Relaxed structures from a DFT study of antisite disorder in CuAl2 (I4/mcm); long-range order parameter 0.89, where 1 is ordered and 0 random

They can include metastable forms, forms that only their symmetry keeps from distorting, and reference structures, such as a clean host or a free molecule. Many lattices were held, and may come from another functional. Learned potentials proposed many of the starting structures, and made any amorphous part.

A periodic cell (140 Al and 70 Cu atoms), relaxed in PBEsol with the lattice free:
210
Lattice="-12.0501 -6.0251 4.7659 -6.0455 12.0612 -4.8038 -3.0412 -9.0537 -12.0053" pbc="T T T"
Cu -9.07 3.088 -15.626
Al -10.093 1.023 -14.513
Al -8.249 -0.984 -14.358
Cu -9.076 -3.06 -13.208
Cu -12.084 0.007 -13.234
Cu -9.096 3.013 -13.218
Al -3.976 -6.943 -12.083
Al -5.038 -4.048 -12.083
Al -17.154 -3.831 -12.069
Al -19.127 -1.951 -12.14
Al -8.11 -5.1 -12.006
Al -14.125 -5.031 -12.027
Al -11.132 -3.965 -12.024
Al -6.983 -2.11 -12.023
Al -13.039 -2.04 -12.035
Al -10.028 -0.969 -12.013
Al -16.054 -0.931 -12.036
Al -8.118 0.944 -12.028
Al -14.141 0.987 -12.036
Al -11.127 2.049 -12.036
Al -10.005 5.056 -12.028
Cu -9.05 -9.028 -10.814
Cu -6.034 -6.074 -10.837
Al -18.151 -5.993 -10.813
Cu -12.094 -6.021 -10.825
Cu -15.089 -2.985 -10.833
Cu -9.059 -3.034 -10.782
Cu -12.095 0.024 -10.837
Cu -6.041 -0.02 -10.818
Cu -9.072 2.996 -10.82
Al -6.987 -10.014 -9.659
Al -5.075 -8.111 -9.659
Al -10.044 -5.179 -9.687
Al -11.197 -2.022 -9.652
Al -16.052 0.974 -9.651
Al -9.99 -11.077 -9.613
Al -13.027 -10.005 -9.631
Al -17.106 -8.216 -9.605
Al -11.105 -8.083 -9.592
Al -14.117 -6.996 -9.616
Al -8.06 -6.981 -9.607
Al -3.985 -5.075 -9.634
Al -15.963 -5.04 -9.598
Al -6.911 -4.056 -9.642
Al -13.039 -3.97 -9.62
Al -19.104 -3.844 -9.597
Al -5.092 -2.077 -9.608
Al -17.134 -2.03 -9.642
Al -14.146 -0.934 -9.626
Al -8.088 -0.901 -9.646
Al -10.042 0.948 -9.623
Al -7.026 2.029 -9.616
Al -13.063 2.06 -9.63
Al -11.136 3.943 -9.626
Al -8.088 5.034 -9.602
Cu -18.11 -6.036 -8.458
Cu -12.036 -12.008 -8.432
Cu -15.046 -9.036 -8.432
Cu -9.041 -9.016 -8.425
Cu -5.992 -6.08 -8.432
Cu -12.061 -6.03 -8.416
Al -9.058 -3.089 -8.392
Cu -15.093 -2.997 -8.426
Cu -18.099 0.003 -8.443
Cu -12.097 0.012 -8.422
Cu -6.048 -0.014 -8.408
Cu -15.107 3.027 -8.441
Cu -9.095 2.984 -8.422
Cu -6.041 6.001 -8.371
Al -14.121 -11.096 -7.298
Al -11.096 -9.974 -7.227
Al -13.017 -8.085 -7.225
Al -6.989 -8.089 -7.236
Al -16.038 -6.996 -7.25
Al -9.88 -6.837 -7.233
Al -14.132 -5.072 -7.225
Al -2.055 -5.086 -7.2
Cu -7.946 -5.006 -7.218
Al -17.159 -3.973 -7.236
Al -11.239 -3.972 -7.167
Al -5.105 -4.024 -7.21
Al -19.069 -2.061 -7.243
Al -13.073 -2.02 -7.219
Al -6.941 -2.05 -7.169
Al -16.044 -0.954 -7.226
Al -3.989 -0.979 -7.198
Al -10.045 -0.86 -7.186
Al -14.152 0.971 -7.223
Al -17.146 2.049 -7.238
Al -11.148 2.049 -7.217
Al -5.105 2.02 -7.178
Al -7.067 3.843 -7.205
Al -13.058 3.966 -7.231
Al -10.08 5.027 -7.22
Al -8.182 6.905 -7.208
Al -8.064 0.988 -7.135
Cu -12.069 -12.043 -6.039
Cu -15.08 -9.044 -6.035
Cu -9.054 -9.011 -6.038
Cu -6.013 -6.096 -6.032
Cu -12.061 -6.042 -6.022
Cu -15.105 -3.021 -6.03
Cu -9.1 -2.972 -6.036
Cu -3.03 -3.032 -5.99
Cu -18.091 -0.032 -6.039
Cu -12.107 0.007 -6.002
Cu -6.03 -0.011 -6.001
Cu -15.107 3.034 -6.035
Cu -9.131 3.013 -6.015
Cu -12.112 6.006 -6.017
Al -6.018 5.988 -5.991
Cu -9.116 9.033 -6.042
Al -11.102 -8.078 -4.854
Al -8.095 -6.969 -4.856
Al -4.005 -5.187 -4.856
Al -16.046 -5.097 -4.855
Al -9.996 -5.059 -4.856
Al -7.068 -4.058 -4.907
Al -18.97 2.016 -4.878
Al -14.113 -12.997 -4.847
Al -13.028 -10.004 -4.834
Al -14.118 -6.996 -4.822
Al -13.04 -3.988 -4.828
Al -17.161 -2.086 -4.822
Al -11.133 -2.06 -4.815
Al -5.212 -2.086 -4.846
Al -14.15 -0.963 -4.819
Al -8.091 -0.935 -4.817
Al -4.007 0.903 -4.787
Al -16.047 0.964 -4.828
Al -10.017 0.963 -4.808
Cu -7.093 1.993 -4.832
Al -13.058 2.063 -4.823
Al -11.162 3.971 -4.811
Al -8.191 5.019 -4.779
Al -14.172 5.114 -4.821
Al -10.041 6.985 -4.829
Al -7.067 8.175 -4.791
Al -5.174 3.736 -4.748
Cu -15.084 -9.057 -3.633
Cu -6.062 -6.055 -3.628
Cu -12.053 -6.035 -3.63
Cu -15.112 -3.07 -3.637
Cu -9.048 -3.029 -3.631
Al -3.035 -3.002 -3.621
Cu -12.079 -0.008 -3.589
Cu -6.032 -0.024 -3.604
Cu -3.073 2.916 -3.573
Cu -9.095 3.021 -3.62
Cu -15.105 3.064 -3.632
Cu -12.085 6.047 -3.622
Cu -6.045 6.005 -3.624
Cu -9.101 9.028 -3.624
Al -13.073 -2.188 -2.468
Al -15.928 -1.017 -2.462
Al -9.881 -0.96 -2.476
Al -14.203 1.031 -2.459
Al -8.038 1.031 -2.49
Al -17.159 2.183 -2.454
Al -13.01 -8.099 -2.435
Al -10 -6.98 -2.443
Al -14.111 -5.1 -2.431
Al -8.102 -5.067 -2.428
Al -11.076 -3.984 -2.411
Al -5.187 -4.016 -2.387
Al -7.005 -2.048 -2.414
Al -2.021 0.963 -2.365
Al -5.119 2.025 -2.388
Al -11.11 2.139 -2.446
Al -7.017 3.949 -2.447
Al -13.056 4.01 -2.425
Al -3.989 5.012 -2.41
Al -16.062 5.135 -2.429
Al -10.011 5.09 -2.431
Al -14.131 7.033 -2.42
Al -8.096 6.991 -2.418
Al -11.115 8.104 -2.418
Al -0.975 -1.937 -2.286
Al -3.996 -0.872 -2.334
Cu -12.027 -6.017 -1.234
Cu -15.099 -3.067 -1.214
Cu -9.05 -3.004 -1.213
Al -12.06 -0.067 -1.22
Cu -6.049 0.007 -1.196
Cu -9.052 3.034 -1.221
Cu -3.057 2.97 -1.204
Cu -15.103 3.065 -1.192
Cu -12.047 6.057 -1.232
Al -14.056 -6.906 -0.076
Al -17.253 4.078 -0.065
Al -11.112 -8.058 -0.027
Al -13.038 -3.984 0.025
Al -6.994 -3.972 -0.019
Al -5.081 -2.054 -0.009
Al -8.073 -0.953 -0.004
Cu -2.017 -0.995 -0.008
Al -15.917 0.861 -0.008
Al -3.882 0.863 -0.001
Al -9.913 0.989 0.012
Al -12.957 2.12 -0.028
Al -6.998 2.052 -0.027
Al -10.039 -5.002 0.07
Al -11.092 -2.191 0.143
Al -14.112 -1.126 0.126
Cu -12.06 -6.009 1.174
Cu -8.982 -2.985 1.195
Cu -12.014 0.005 1.157
Cu -11.103 -3.891 2.374
Cu -13.074 -2.012 2.386
Cu -12.047 -5.942 3.561

A periodic cell (140 Al and 70 Cu atoms), relaxed in PBEsol with the lattice free:
210
Lattice="-2.9489 -3.0934 -12.0631 -2.9882 -15.0662 2.3225 -14.9909 3.0491 2.4849" pbc="T T T"
Cu -5.89 -6.083 -10.888
Cu -2.892 -3.116 -10.835
Cu -8.879 -3.048 -10.81
Cu -6.953 -16.19 -9.75
Al -5.14 -14.277 -9.687
Al -8.122 -12.954 -9.702
Al -6.872 -10.033 -9.669
Al -7.962 -7.002 -9.668
Cu -9.957 -11.05 -9.644
Al -10.957 -8.14 -9.649
Al -4.926 -8.105 -9.595
Al -3.856 -5.178 -9.621
Al -9.877 -5.11 -9.61
Al -12.907 -4.031 -9.624
Al -6.82 -3.989 -9.635
Al -10.926 -2.203 -9.543
Al -14.065 -1.018 -9.547
Cu -8.925 -15.056 -8.506
Cu -11.953 -12.101 -8.469
Cu -5.988 -12.111 -8.5
Cu -8.893 -9.032 -8.453
Cu -11.944 -6.084 -8.453
Cu -5.945 -6.045 -8.466
Cu -14.899 -9.055 -8.422
Cu -17.918 -6.122 -8.378
Cu -14.91 -3.056 -8.383
Cu -8.886 -3.053 -8.401
Cu -2.944 -3.084 -8.437
Al -7.909 -17.1 -7.369
Al -10.946 -16.072 -7.294
Al -5.022 -16.093 -7.326
Al -6.883 -14.15 -7.293
Al -9.901 -13.023 -7.298
Al -8.021 -11.1 -7.309
Al -10.935 -10.067 -7.335
Al -4.989 -10.039 -7.295
Al -6.85 -8.086 -7.264
Cu -3.975 -7.142 -7.281
Al -9.897 -7.014 -7.252
Al -4.998 -4.02 -7.268
Al -18.902 -14.134 -7.231
Al -12.778 -14.111 -7.199
Al -15.937 -12.975 -7.225
Al -13.978 -11.12 -7.235
Al -16.99 -10.037 -7.205
Al -18.904 -8.134 -7.157
Al -12.859 -8.133 -7.246
Al -15.88 -7.022 -7.207
Al -13.997 -5.107 -7.249
Al -7.988 -5.093 -7.237
Al -16.958 -4.079 -7.224
Al -10.967 -4.028 -7.228
Al -12.878 -2.11 -7.184
Al -6.873 -2.084 -7.2
Al -9.888 -0.996 -7.194
Al -15.884 -1.017 -7.136
Cu -14.922 -15.111 -6.092
Cu -8.924 -15.1 -6.104
Cu -6.002 -12.062 -6.103
Cu -8.943 -9.055 -6.058
Cu -5.964 -6.035 -6.065
Cu -17.985 -12.079 -6.039
Cu -11.939 -12.052 -6.046
Cu -14.947 -9.071 -6.024
Cu -17.903 -6.108 -5.981
Cu -11.955 -6.058 -6.045
Cu -14.968 -3.073 -5.984
Cu -2.983 -3.072 -6.042
Cu -8.947 -3.038 -5.996
Cu -11.957 -0.033 -5.998
Al -6.812 -16.002 -4.917
Al -16.989 -14.139 -4.865
Al -10.983 -14.124 -4.875
Cu -4.983 -14.094 -4.95
Al -14.005 -13.039 -4.867
Al -8.018 -13.037 -4.917
Al -3.964 -11.177 -4.906
Al -9.918 -11.098 -4.854
Al -6.906 -9.998 -4.886
Al -11.008 -8.11 -4.86
Al -4.971 -8.076 -4.942
Al -8.013 -7.008 -4.876
Al -3.927 -5.117 -4.863
Al -15.917 -11.134 -4.826
Al -18.971 -10.073 -4.793
Al -12.911 -10.028 -4.828
Al -17.022 -8.159 -4.784
Al -14.011 -7.023 -4.836
Al -15.931 -5.103 -4.775
Al -9.911 -5.092 -4.817
Al -12.918 -4.014 -4.821
Al -6.916 -3.998 -4.835
Al -17.122 -2.194 -4.769
Al -11.019 -2.081 -4.803
Al -5.01 -2.077 -4.838
Al -14.025 -1.005 -4.816
Al -8.023 -0.969 -4.818
Al -15.917 0.923 -4.745
Cu -8.943 -15.09 -3.708
Cu -6.034 -12.082 -3.704
Cu -8.971 -9.056 -3.651
Cu -5.99 -6.072 -3.666
Cu -17.963 -12.12 -3.642
Cu -11.966 -12.08 -3.644
Cu -14.967 -9.084 -3.618
Cu -2.994 -9.089 -3.648
Cu -17.94 -6.087 -3.582
Cu -11.978 -6.077 -3.635
Cu -14.983 -3.041 -3.592
Cu -8.976 -3.024 -3.573
Cu -2.967 -3.047 -3.608
Cu -12.017 -0.016 -3.596
Al -4.069 -13.178 -2.585
Al -5.027 -16.071 -2.541
Al -12.921 -14.124 -2.459
Al -6.91 -14.127 -2.517
Al -15.912 -13.042 -2.467
Al -9.927 -13.036 -2.47
Al -8.04 -11.108 -2.466
Al -17.057 -10.058 -2.461
Al -5.129 -10.068 -2.536
Al -3.981 -6.965 -2.498
Al -1.98 -5.178 -2.49
Al -8.002 -5.15 -2.455
Al -11.109 -4.022 -2.469
Al -5.093 -4.041 -2.488
Al -9.973 -0.872 -2.453
Al -3.923 -0.868 -2.47
Al -14.019 -11.113 -2.415
Al -11.019 -10.021 -2.444
Al -12.925 -8.111 -2.407
Al -6.94 -8.085 -2.427
Al -15.916 -7.017 -2.403
Al -9.93 -7.015 -2.437
Al -14.01 -5.09 -2.409
Al -17.047 -4.005 -2.412
Al -12.939 -2.049 -2.376
Al -6.836 -2.018 -2.438
Al -15.931 -0.986 -2.392
Al -14.046 0.95 -2.377
Cu -8.964 -15.06 -1.308
Cu -17.975 -12.106 -1.252
Cu -5.995 -12.079 -1.266
Cu -11.962 -12.076 -1.239
Cu -14.992 -9.062 -1.194
Al -2.998 -9.104 -1.242
Cu -8.979 -9.05 -1.238
Cu -11.939 -6.038 -1.208
Cu -5.988 -6.049 -1.222
Cu -14.955 -3.023 -1.195
Al -9.001 -2.995 -1.185
Al -2.962 -3.02 -1.21
Cu -12.011 0.007 -1.18
Cu -5.934 0.006 -1.195
Al -17.19 -8.22 -0.159
Al -10.991 -14.108 -0.054
Al -14.012 -13.027 -0.064
Al -8.029 -13.011 -0.085
Al -15.963 -11.178 -0.063
Al -13.961 -6.917 -0.058
Al -4.983 -14.064 0.014
Al -9.927 -11.095 -0.02
Al -12.874 -10.038 -0.049
Al -6.957 -10.005 -0.039
Al -11.018 -8.07 -0.009
Al -1.994 -6.943 0.019
Al -3.96 -5.143 0.044
Al -15.851 -5.049 -0.004
Al -12.927 -3.983 0.014
Al -6.856 -3.999 0.032
Al -9.975 0.888 -0.003
Al -15.807 0.961 0.015
Al -4.016 -11.193 0.072
Al -5.136 -8.035 0.069
Al -7.975 -7.03 0.051
Al -9.924 -5.155 0.08
Al -11.147 -1.995 0.123
Al -5.076 -1.994 0.076
Al -13.98 -1.018 0.097
Al -7.957 -0.864 0.066
Al -1.979 -0.843 0.063
Cu -11.97 -12.067 1.197
Cu -17.995 -12.042 1.175
Cu -6.05 -12.012 1.167
Al -15.045 -8.964 1.198
Cu -8.984 -9.039 1.176
Cu -3.032 -9.045 1.157
Cu -11.964 -5.992 1.233
Cu -5.972 -5.982 1.224
Cu -14.965 -3.038 1.244
Cu -8.989 -2.989 1.2
Cu -11.981 0.06 1.263
Al -9.822 -13.036 2.3
Al -11.016 -9.899 2.331
Al -6.896 -14.036 2.373
Al -15.947 -13.021 2.365
Al -14.085 -11.11 2.388
Al -8.044 -11.029 2.393
Al -9.901 -6.975 2.407
Al -11.13 -3.832 2.429
Al -17.143 -10.039 2.477
Al -12.894 -7.994 2.478
Al -13.965 -4.987 2.453
Cu -12.998 -1.95 2.461
Al -15.804 -1.016 2.502
Al -13.997 0.963 2.502
Al -15.86 -6.845 2.63
Cu -17.942 -12.095 3.62
Al -11.933 -12.044 3.594
Cu -15.032 -9.006 3.602

A periodic cell (140 Al and 70 Cu atoms), relaxed in PBEsol with the lattice free:
210
Lattice="12.1182 -6.0626 0.001 -2.9741 -8.9853 12.0076 -2.9769 -8.9873 -12.0099" pbc="T T T"
Cu -2.941 -8.956 -10.818
Al 7.087 -14.119 -9.655
Al 4.043 -13.009 -9.637
Al 2.216 -11.027 -9.639
Al -0.931 -9.85 -9.641
Cu 3.113 -15.05 -8.411
Cu 9.133 -15.031 -8.415
Cu 6.076 -12.065 -8.415
Al 0.076 -12.005 -8.403
Cu 3.088 -9.006 -8.399
Al 7.087 -16.005 -7.214
Al 5.156 -14.115 -7.222
Al 8.132 -13.018 -7.217
Al -2.096 -11.016 -7.19
Al 1.049 -9.865 -7.166
Al -0.925 -8.033 -7.198
Al -0.892 -14.127 -7.144
Al 2.191 -13.048 -7.094
Al 4.058 -11.065 -7.143
Al 6.917 -10.047 -7.13
Cu 6.143 -18.07 -6.005
Cu 3.154 -15.083 -6
Cu 9.124 -15.06 -6.011
Cu 6.105 -12.113 -5.998
Cu 0.052 -11.979 -6.034
Cu 3.086 -9.011 -5.995
Cu 0.062 -5.99 -5.963
Al 7.124 -20.105 -4.799
Al 2.161 -17.076 -4.817
Al 8.193 -17.114 -4.808
Al 5.187 -16.017 -4.81
Al -0.771 -15.828 -4.801
Al 7.085 -14.122 -4.796
Cu 1.152 -13.974 -4.825
Al 4.059 -13.005 -4.795
Al -1.977 -12.932 -4.817
Al 2.131 -11.086 -4.816
Al 8.119 -11.099 -4.805
Cu 5.038 -10.123 -4.795
Al -0.927 -9.947 -4.826
Al 6.887 -8.218 -4.812
Al 1.039 -8.121 -4.827
Al -2.116 -6.965 -4.835
Al 4.005 -7.004 -4.79
Al -0.998 -3.828 -4.844
Cu 6.155 -18.035 -3.601
Cu 3.14 -15.057 -3.617
Cu -2.921 -14.974 -3.606
Cu 6.122 -12.091 -3.598
Cu 0.052 -11.98 -3.624
Cu -2.971 -9.002 -3.607
Cu 3.049 -9.033 -3.6
Cu 9.056 -9.035 -3.619
Al 0.034 -5.969 -3.592
Al 2.113 -18.882 -2.458
Al 1.052 -15.923 -2.453
Al 2.098 -13.001 -2.496
Al 4.057 -11.078 -2.461
Al 5.265 -20.062 -2.426
Al 4.102 -17.089 -2.403
Al -1.963 -17.007 -2.425
Al 7.097 -15.998 -2.405
Al -4.972 -15.918 -2.406
Al 5.162 -14.106 -2.393
Al -0.861 -14.03 -2.438
Al 8.17 -13.018 -2.389
Al -3.912 -12.934 -2.393
Al -1.985 -11.05 -2.411
Al 9.99 -11.051 -2.375
Al 1.017 -9.974 -2.407
Al 7.006 -10.013 -2.423
Al -0.938 -8.136 -2.351
Al 5.098 -8.12 -2.417
Al 2.174 -6.995 -2.357
Al 8.106 -7.017 -2.423
Al 4.017 -5.042 -2.382
Al 11.101 -8.063 -2.348
Al 0.991 -3.812 -2.33
Al 3.097 -21.05 -1.205
Cu 0.08 -17.963 -1.217
Cu 6.162 -18.029 -1.183
Cu -2.926 -14.962 -1.198
Cu 3.086 -15.044 -1.224
Cu 6.092 -12.051 -1.175
Cu 0.071 -12.003 -1.217
Cu -2.964 -9.014 -1.204
Cu 3.033 -9.03 -1.194
Cu 9.061 -9.032 -1.207
Cu 0.025 -5.978 -1.224
Cu 6.082 -6.047 -1.201
Cu 3.062 -2.991 -1.174
Al 7.118 -14.173 -0.052
Al 3.941 -12.992 -0.079
Al 5.277 -22.019 0.008
Al 7.148 -20.054 0.045
Al 0.978 -20.002 0.019
Al -1.961 -18.918 0.016
Al 4.118 -18.901 0.044
Al 2.139 -17.066 -0.018
Al 8.228 -17.101 0.027
Al -3.857 -17.002 -0.001
Al 5.141 -15.984 0.005
Al -0.884 -15.926 -0.012
Al 1.039 -14.043 -0.027
Al -1.954 -12.918 0.001
Al 2.093 -11.051 0.005
Al 8.251 -11.109 -0.041
Al 5.045 -9.919 -0.035
Al 0.945 -8.06 0.003
Al 7.039 -8.121 -0.01
Cu 10.191 -7.095 -0.01
Al 4.008 -6.979 0
Al 8.248 -5.348 0.025
Al 2.095 -5.059 0.004
Al 5.115 -3.991 0.01
Al -0.973 -3.912 -0.018
Al 0.969 -2.025 0.017
Al -0.954 -9.981 0.064
Al -1.982 -6.995 0.051
Cu 3.103 -21.056 1.158
Cu 0.095 -17.958 1.196
Cu 6.169 -18.024 1.243
Cu 9.123 -15.055 1.203
Cu 3.071 -15.008 1.185
Cu -2.917 -14.949 1.21
Cu 0.095 -12.011 1.194
Al 6.09 -12.041 1.208
Cu 9.083 -9.066 1.192
Cu 2.993 -9.006 1.214
Cu 6.095 -6.073 1.189
Cu 0.036 -5.993 1.187
Cu 3.044 -3.012 1.235
Al 5.14 -20.188 2.338
Al 11.121 -8.044 2.325
Al 0.872 -3.937 2.346
Al 2.149 -18.993 2.4
Al -1.937 -16.997 2.408
Al 3.989 -17.037 2.382
Al -4.968 -15.899 2.407
Al 1.025 -15.937 2.399
Al 7.113 -15.912 2.374
Al -0.868 -14.017 2.411
Al 2.118 -12.97 2.4
Al 8.277 -13.029 2.439
Al -3.644 -12.776 2.39
Al 10.123 -11.096 2.395
Cu -1.823 -10.865 2.396
Al 0.853 -9.87 2.406
Al 5.081 -8.09 2.407
Cu -0.999 -8.006 2.405
Al 2.041 -6.956 2.399
Al 8.152 -7.025 2.4
Al 4.062 -5.165 2.369
Al 5.087 -14.162 2.463
Al 3.939 -11.02 2.454
Al 7.074 -9.905 2.466
Al 6.143 -18.075 3.607
Cu 9.108 -15.054 3.61
Cu -2.926 -14.955 3.613
Cu 3.047 -15.018 3.617
Cu 0.094 -12.002 3.595
Cu 6.099 -12.039 3.584
Cu 9.142 -9.055 3.605
Cu 3.017 -8.981 3.611
Cu 0.051 -5.984 3.596
Al -0.957 -9.95 4.715
Al -1.978 -6.973 4.743
Al 2.134 -17.065 4.83
Al 8.288 -17.066 4.825
Al -0.865 -15.932 4.82
Al 7.077 -14.089 4.804
Al 1.025 -14.029 4.808
Al 4.027 -12.963 4.814
Al -1.956 -12.92 4.803
Al 8.185 -11.134 4.801
Al 2.109 -11.041 4.794
Al 5.11 -9.981 4.802
Al 7.067 -8.117 4.813
Al 0.963 -8.047 4.802
Al 4.047 -6.952 4.838
Al -0.951 -3.977 4.804
Al 7.147 -20.19 4.871
Al 5.097 -15.921 4.868
Cu 6.08 -18.026 5.976
Cu 3.065 -15.016 6.023
Cu 9.146 -15.024 6.012
Cu 6.098 -12.038 6.004
Cu 0.071 -11.948 6
Cu 3.053 -8.989 5.998
Cu 0.034 -6.009 6.013
Al 7.073 -15.979 7.199
Al 5.138 -14.094 7.211
Al -0.781 -13.998 7.172
Al 2.114 -12.96 7.207
Al 8.159 -12.993 7.216
Al 4.034 -11.059 7.2
Al -1.974 -11.012 7.207
Al 7.06 -10.003 7.212
Al 1.009 -9.919 7.196
Al -0.914 -8.033 7.201
Cu 3.069 -15.065 8.404
Cu 6.093 -12.053 8.426
Cu 0.071 -11.971 8.415
Cu -2.955 -8.99 8.401
Cu 3.051 -8.977 8.382
Al 3.93 -13.002 9.54
Al 7.129 -14.205 9.612
Al 2.112 -11.017 9.609
Al -0.888 -9.925 9.619
Cu -2.912 -8.963 10.803
